Relaxed structures from a DFT study of OH adsorbed on bare Pt(111)

They can include metastable forms and reference structures, such as a clean host or a free molecule. Learned potentials proposed many of the starting structures, and made any amorphous part.

A slab (HOPt64), relaxed in r2SCAN+rVV10 with the first 32 atoms held:
66
Lattice="11.1024 0 0 -5.5512 9.615 0 0 0 24" pbc="T T F"
Pt 0 1.603 5
Pt 2.776 1.603 5
Pt 5.551 1.603 5
Pt 8.327 1.603 5
Pt -1.388 4.006 5
Pt 1.388 4.006 5
Pt 4.163 4.006 5
Pt 6.939 4.006 5
Pt -2.776 6.41 5
Pt 0 6.41 5
Pt 2.776 6.41 5
Pt 5.551 6.41 5
Pt -4.163 8.814 5
Pt -1.388 8.814 5
Pt 1.388 8.814 5
Pt 4.163 8.814 5
Pt 1.388 0.801 7.266
Pt 4.163 0.801 7.266
Pt 6.939 0.801 7.266
Pt 9.715 0.801 7.266
Pt 0 3.205 7.266
Pt 2.776 3.205 7.266
Pt 5.551 3.205 7.266
Pt 8.327 3.205 7.266
Pt -1.388 5.609 7.266
Pt 1.388 5.609 7.266
Pt 4.163 5.609 7.266
Pt 6.939 5.609 7.266
Pt -2.776 8.012 7.266
Pt 0 8.012 7.266
Pt 2.776 8.012 7.266
Pt 5.551 8.012 7.266
Pt 1.379 2.4 9.502
Pt 4.155 2.4 9.508
Pt 6.933 2.4 9.507
Pt 9.711 2.4 9.501
Pt -0.005 4.82 9.543
Pt 2.77 4.804 9.506
Pt 5.545 4.806 9.507
Pt 8.32 4.805 9.505
Pt -1.38 7.202 9.547
Pt 1.374 7.205 9.533
Pt 4.156 7.211 9.502
Pt 6.932 7.212 9.502
Pt -2.784 9.61 9.502
Pt -0.007 9.613 9.506
Pt 2.771 9.61 9.501
Pt 5.544 9.612 9.508
Pt -0.016 1.591 11.791
Pt 2.761 1.597 11.793
Pt 5.536 1.601 11.789
Pt 8.309 1.594 11.79
Pt -1.417 3.975 11.775
Pt 1.382 3.977 11.776
Pt 4.151 3.999 11.789
Pt 6.918 3.997 11.789
Pt -2.822 6.405 11.777
Pt 2.78 6.406 11.777
Pt 5.532 6.404 11.791
Pt -4.185 8.811 11.791
Pt -1.419 8.831 11.779
Pt 1.384 8.826 11.778
Pt 4.15 8.81 11.791
Pt -0.028 6.404 11.891
O -0.05 6.35 13.853
H 0.646 6.951 14.155

A slab (HOPt64), relaxed in rev-vdW-DF2 with the first 32 atoms held:
66
Lattice="11.1835 0 0 -5.5917 9.6852 0 0 0 24.1752" pbc="T T F"
Pt 0 1.615 5.037
Pt 2.796 1.615 5.037
Pt 5.591 1.615 5.037
Pt 8.388 1.615 5.037
Pt -1.398 4.035 5.037
Pt 1.398 4.035 5.037
Pt 4.193 4.035 5.037
Pt 6.99 4.035 5.037
Pt -2.796 6.457 5.037
Pt 0 6.457 5.037
Pt 2.796 6.457 5.037
Pt 5.592 6.457 5.037
Pt -4.193 8.878 5.037
Pt -1.398 8.878 5.037
Pt 1.398 8.878 5.037
Pt 4.193 8.878 5.037
Pt 1.398 0.807 7.319
Pt 4.193 0.807 7.319
Pt 6.99 0.807 7.319
Pt 9.786 0.807 7.319
Pt 0 3.228 7.319
Pt 2.796 3.228 7.319
Pt 5.592 3.228 7.319
Pt 8.388 3.228 7.319
Pt -1.398 5.65 7.319
Pt 1.398 5.65 7.319
Pt 4.193 5.65 7.319
Pt 6.99 5.65 7.319
Pt -2.796 8.07 7.319
Pt 0 8.07 7.319
Pt 2.796 8.07 7.319
Pt 5.592 8.07 7.319
Pt 0 0.001 9.572
Pt 2.795 0.001 9.572
Pt 5.581 0.027 9.568
Pt 8.398 0.027 9.568
Pt -1.394 2.438 9.574
Pt 1.398 2.42 9.551
Pt 4.189 2.438 9.574
Pt 6.99 2.445 9.576
Pt -2.798 4.866 9.576
Pt 0 4.862 9.58
Pt 2.795 4.862 9.58
Pt 5.593 4.866 9.576
Pt -4.194 7.28 9.576
Pt -1.36 7.263 9.646
Pt 1.398 7.286 9.577
Pt 4.156 7.263 9.647
Pt 1.397 3.991 11.8
Pt 1.397 9.014 11.827
Pt -0.004 1.649 11.874
Pt 2.799 1.649 11.874
Pt 5.59 1.687 11.88
Pt 8.389 1.687 11.88
Pt -1.404 4.081 11.859
Pt 4.199 4.081 11.859
Pt 6.989 4.089 11.88
Pt -2.819 6.509 11.887
Pt 5.613 6.508 11.887
Pt -0.037 6.571 11.924
Pt 2.833 6.57 11.924
Pt -4.194 8.926 11.887
Pt -1.422 8.972 11.889
Pt 4.216 8.972 11.889
O 1.397 6.332 13.509
H 1.396 7.179 14.006

A slab (HOPt64), relaxed in vdW-DF2 with the first 32 atoms held:
66
Lattice="11.6431 0 0 -5.8215 10.0832 0 0 0 25.1688" pbc="T T F"
Pt 0 1.681 5.244
Pt 2.911 1.681 5.244
Pt 5.821 1.681 5.244
Pt 8.732 1.681 5.244
Pt -1.456 4.201 5.244
Pt 1.456 4.201 5.244
Pt 4.366 4.201 5.244
Pt 7.277 4.201 5.244
Pt -2.911 6.722 5.244
Pt 0 6.722 5.244
Pt 2.911 6.722 5.244
Pt 5.821 6.722 5.244
Pt -4.366 9.243 5.244
Pt -1.456 9.243 5.244
Pt 1.456 9.243 5.244
Pt 4.366 9.243 5.244
Pt 1.456 0.84 7.62
Pt 4.366 0.84 7.62
Pt 7.277 0.84 7.62
Pt 10.188 0.84 7.62
Pt 0 3.361 7.62
Pt 2.911 3.361 7.62
Pt 5.821 3.361 7.62
Pt 8.732 3.361 7.62
Pt -1.456 5.882 7.62
Pt 1.456 5.882 7.62
Pt 4.366 5.882 7.62
Pt 7.277 5.882 7.62
Pt -2.911 8.402 7.62
Pt 0 8.402 7.62
Pt 2.911 8.402 7.62
Pt 5.821 8.402 7.62
Pt 1.456 2.539 9.934
Pt -0.001 0.014 9.961
Pt 2.911 0.014 9.961
Pt 5.808 0.056 9.958
Pt 8.746 0.056 9.958
Pt -1.45 2.567 9.963
Pt 4.36 2.567 9.963
Pt 7.277 2.577 9.967
Pt -2.909 5.101 9.967
Pt 0.005 5.095 9.977
Pt 2.905 5.095 9.977
Pt 5.819 5.101 9.967
Pt -4.367 7.603 9.965
Pt 1.456 7.614 9.978
Pt -1.398 7.586 10.075
Pt 4.308 7.586 10.076
Pt 1.454 4.154 12.271
Pt -1.456 4.323 12.348
Pt 4.366 4.323 12.348
Pt 1.454 9.497 12.318
Pt -0.014 1.77 12.373
Pt 2.923 1.77 12.373
Pt 5.822 1.848 12.384
Pt 8.73 1.848 12.384
Pt 7.276 4.338 12.379
Pt -2.948 6.852 12.395
Pt 5.857 6.851 12.395
Pt -0.074 6.959 12.442
Pt 2.984 6.958 12.442
Pt -4.367 9.362 12.396
Pt -1.49 9.441 12.403
Pt 4.399 9.441 12.403
O 1.454 6.637 14.002
H 1.453 7.422 14.58

A slab (HOPt64), relaxed in RPBE with the first 32 atoms held:
66
Lattice="11.2922 0 0 -5.6461 9.7794 0 0 0 24.4104" pbc="T T F"
Pt 0 1.63 5.085
Pt 2.824 1.63 5.085
Pt 5.646 1.63 5.085
Pt 8.469 1.63 5.085
Pt -1.412 4.074 5.085
Pt 1.412 4.074 5.085
Pt 4.234 4.074 5.085
Pt 7.058 4.074 5.085
Pt -2.824 6.52 5.085
Pt 0 6.52 5.085
Pt 2.823 6.52 5.085
Pt 5.646 6.52 5.085
Pt -4.234 8.965 5.085
Pt -1.412 8.965 5.085
Pt 1.412 8.965 5.085
Pt 4.234 8.965 5.085
Pt 1.412 0.815 7.39
Pt 4.234 0.815 7.39
Pt 7.058 0.815 7.39
Pt 9.881 0.815 7.39
Pt 0 3.26 7.39
Pt 2.823 3.26 7.39
Pt 5.646 3.26 7.39
Pt 8.469 3.26 7.39
Pt -1.412 5.705 7.39
Pt 1.412 5.705 7.39
Pt 4.234 5.705 7.39
Pt 7.058 5.705 7.39
Pt -2.824 8.149 7.39
Pt 0 8.149 7.39
Pt 2.823 8.149 7.39
Pt 5.646 8.149 7.39
Pt 1.412 2.442 9.639
Pt 5.635 0.026 9.657
Pt 8.481 0.026 9.657
Pt -1.407 2.461 9.664
Pt 4.229 2.461 9.664
Pt 7.058 2.468 9.667
Pt -2.825 4.913 9.667
Pt 0.001 4.91 9.673
Pt 2.822 4.91 9.673
Pt 5.647 4.913 9.667
Pt -4.235 7.349 9.667
Pt -1.368 7.33 9.745
Pt 4.191 7.33 9.746
Pt 1.412 7.356 9.67
Pt -2.824 9.776 9.662
Pt 5.646 9.776 9.662
Pt 1.411 4.017 11.908
Pt 1.411 9.11 11.937
Pt -0.005 1.661 11.988
Pt 2.827 1.661 11.988
Pt 5.644 1.705 11.995
Pt 8.471 1.705 11.995
Pt -1.418 4.118 11.971
Pt 4.241 4.118 11.971
Pt 7.057 4.129 11.994
Pt -2.846 6.571 12.002
Pt 5.667 6.57 12.002
Pt -4.235 9.01 12.002
Pt -1.437 9.061 12.004
Pt 4.258 9.061 12.004
Pt -0.035 6.639 12.05
Pt 2.857 6.638 12.05
O 1.411 6.417 13.669
H 1.41 7.282 14.126
